Relaxed structures: Fm-3m Pt(111) on Fd-3m Bi2Ru2O7(111)

7 cells of Pt(111) on 1 of Bi2Ru2O7(111), with [3-1-2] along [10-1]; the film is strained by −1.4% and −1.4% in the plane and +2.1% along its normal. The learned potential PET-MAD placed the film on the substrate, for up to three pairs of terminations. DFT then relaxed up to 6 Å on each side of the interface, with the rest of the substrate held and the rest of the film rigid, and the same atoms of each slab alone.

The interface (Bi8O28Pt42Ru8), relaxed in r2SCAN+rVV10:
86
Lattice="7.2593 0 0 -3.6296 6.2867 0 0 0 38.4" pbc="T T F"
O 2.199 1.258 7.245
O 5.033 1.269 7.173
O 0.179 4.093 7.307
O 3.65 3.831 7.398
Bi 0.355 2.033 8.033
Ru 3.763 1.996 8.151
Bi -1.75 4.957 8.277
Bi 1.903 5.022 8.267
O -3.47 6.219 8.979
O 2.077 2.939 9.246
O 3.639 0.505 9.348
O 5.077 2.94 9.303
O -1.434 5.004 10.688
O 1.457 5.019 10.72
O -0.003 2.451 10.81
Bi 0.03 0.156 11.142
Ru 3.637 0 11.185
Ru 5.424 3.129 11.222
Ru 1.812 3.15 11.232
O 2.121 1.221 11.688
O 5.122 1.224 11.712
O 3.622 3.689 11.651
O 1.464 3.379 13.126
O -0.032 5.863 13.121
O -1.475 3.326 13.15
O 0.026 0.003 13.46
Bi 1.871 0.98 14.182
Bi 5.482 1.087 14.188
Ru 0.01 4.176 14.162
Bi 3.598 4.182 14.165
O 3.655 2.1 15.03
O -1.503 5.045 15.142
O 0.007 2.469 15.159
O 1.488 5.054 15.153
O 1.515 0.844 16.588
O 5.789 0.86 16.589
O 3.624 4.55 16.558
Ru 0.031 2.062 17.09
Ru -1.834 5.223 17.092
Ru 1.828 5.268 17.084
Bi 3.628 2.116 17.256
O -1.423 3.32 17.511
O 1.466 3.381 17.516
O -0.023 5.839 17.511
Pt 5.736 0.26 19.584
Pt 0.999 1.165 19.578
Pt -1.075 2.975 19.577
Pt 1.578 3.841 19.584
Pt 4.149 4.816 19.581
Pt -0.502 5.712 19.573
Pt 3.631 2.077 19.871
Pt -0.53 1.502 21.925
Pt 0.008 4.183 21.92
Pt 2.6 5.063 21.928
Pt -2.049 5.989 21.922
Pt 4.168 0.563 22.025
Pt 2.05 2.388 22.026
Pt 4.688 3.312 22.021
Pt 3.622 6.286 24.238
Pt 2.578 0.894 24.292
Pt 5.182 1.788 24.29
Pt 0.496 2.695 24.278
Pt 3.107 3.599 24.289
Pt -1.553 4.5 24.275
Pt 1.035 5.372 24.278
Pt 5.688 0.297 26.572
Pt 1.022 1.195 26.572
Pt 3.614 2.093 26.572
Pt -1.053 2.991 26.572
Pt 1.54 3.889 26.572
Pt 4.133 4.787 26.572
Pt -0.534 5.685 26.572
Pt 4.134 0.594 28.871
Pt -0.532 1.492 28.871
Pt 2.06 2.39 28.871
Pt 4.653 3.289 28.871
Pt -0.014 4.187 28.871
Pt 2.579 5.085 28.871
Pt -2.088 5.983 28.871
Pt 2.576 0.893 31.209
Pt 5.168 1.791 31.209
Pt 0.502 2.689 31.209
Pt 3.094 3.587 31.209
Pt -1.572 4.485 31.209
Pt 1.02 5.383 31.209
Pt 3.613 6.281 31.209

The strained slab of Fm-3m Pt(111) alone (Pt42), relaxed in r2SCAN+rVV10:
42
Lattice="7.2593 0 0 -3.6296 6.2867 0 0 0 25.6" pbc="T T F"
Pt 5.652 0.308 7.041
Pt 0.985 1.205 7.041
Pt 3.578 2.104 7.041
Pt -1.089 3.002 7.041
Pt 1.503 3.9 7.041
Pt 4.096 4.798 7.041
Pt -0.571 5.696 7.041
Pt 4.113 0.614 9.364
Pt -0.554 1.512 9.364
Pt 2.039 2.41 9.364
Pt 4.632 3.308 9.364
Pt -0.035 4.206 9.364
Pt 2.558 5.104 9.364
Pt -2.109 6.003 9.364
Pt 7.229 0.019 11.659
Pt 2.562 0.917 11.659
Pt 5.155 1.815 11.659
Pt 0.488 2.713 11.659
Pt 3.081 3.612 11.659
Pt -1.586 4.51 11.659
Pt 1.007 5.408 11.659
Pt 5.679 0.32 13.947
Pt 1.013 1.218 13.947
Pt 3.605 2.116 13.947
Pt -1.061 3.014 13.947
Pt 1.531 3.913 13.947
Pt 4.124 4.811 13.947
Pt -0.543 5.709 13.947
Pt 4.125 0.618 16.245
Pt -0.541 1.516 16.245
Pt 2.051 2.414 16.245
Pt 4.644 3.312 16.245
Pt -0.023 4.21 16.245
Pt 2.57 5.108 16.245
Pt -2.097 6.006 16.245
Pt 7.233 0.018 18.584
Pt 2.567 0.916 18.584
Pt 5.159 1.814 18.584
Pt 0.493 2.712 18.584
Pt 3.085 3.61 18.584
Pt -1.581 4.508 18.584
Pt 1.011 5.407 18.584

The interface (Bi8O28Pt42Ru8), relaxed in r2SCAN+rVV10:
86
Lattice="7.2593 0 0 -3.6296 6.2867 0 0 0 38.4" pbc="T T F"
O 0.074 2.598 7.299
O -1.335 5.053 7.28
O 1.497 5.06 7.258
Bi 3.403 6.183 7.298
O 5.162 1.256 7.724
Ru -1.693 3.223 7.665
Ru 1.819 3.17 7.726
O 3.666 3.843 7.711
Ru 0.018 6.275 7.725
O 2.302 1.332 8.181
O 3.614 6.281 9.378
O -1.49 3.326 9.571
O 1.535 3.338 9.618
O 0.022 5.948 9.618
Bi 1.84 1.062 10.442
Ru 0.012 4.2 10.55
Bi 5.561 1.068 10.703
Bi 3.681 4.293 10.716
O 3.661 2.12 11.197
O -0.034 2.484 11.586
O -1.491 5.014 11.591
O 1.513 5.06 11.593
O 5.808 0.849 12.999
O 3.646 4.596 13
O 1.53 0.882 13.095
Ru -0.021 2.128 13.546
Ru -1.768 5.244 13.547
Ru 1.816 5.215 13.537
Bi 3.499 2.025 13.662
O 1.466 3.312 13.869
O -1.385 3.436 13.886
O 0.051 5.901 13.872
O -0.306 1.577 15.346
O 2.43 5.244 15.332
O -2.096 5.72 15.384
O 3.541 2.034 15.828
Ru 7.251 0.001 16.38
O 0.023 4.175 16.364
Bi -1.667 2.907 16.867
Bi 1.959 3.4 16.93
Bi -0.318 6.264 16.91
O 5.628 0.463 17.46
O 1.172 1.187 17.479
O 4.032 4.69 17.488
Pt 5.683 0.326 19.526
Pt 1.02 1.206 19.538
Pt -1.073 3.026 19.542
Pt 4.119 4.8 19.544
Pt 3.608 2.109 19.602
Pt 1.52 3.882 19.587
Pt -0.517 5.698 19.584
Pt 4.136 0.615 21.925
Pt -0.533 1.512 21.863
Pt 2.052 2.404 21.928
Pt 4.644 3.317 21.92
Pt -0.023 4.205 21.914
Pt 2.569 5.116 21.873
Pt -2.102 5.999 21.875
Pt 7.223 0.021 24.199
Pt 2.558 0.913 24.213
Pt 5.154 1.82 24.21
Pt 0.477 2.708 24.206
Pt 3.071 3.615 24.212
Pt -1.592 4.518 24.209
Pt 1.009 5.406 24.21
Pt 5.665 0.319 26.503
Pt 0.998 1.217 26.503
Pt 3.591 2.115 26.503
Pt -1.076 3.013 26.503
Pt 1.517 3.911 26.503
Pt 4.109 4.809 26.503
Pt -0.557 5.707 26.503
Pt 4.111 0.616 28.801
Pt -0.556 1.514 28.801
Pt 2.037 2.413 28.801
Pt 4.63 3.311 28.801
Pt -0.037 4.209 28.801
Pt 2.555 5.107 28.801
Pt -2.111 6.005 28.801
Pt 7.219 0.017 31.14
Pt 2.552 0.915 31.14
Pt 5.145 1.813 31.14
Pt 0.478 2.711 31.14
Pt 3.071 3.609 31.14
Pt -1.596 4.507 31.14
Pt 0.997 5.405 31.14
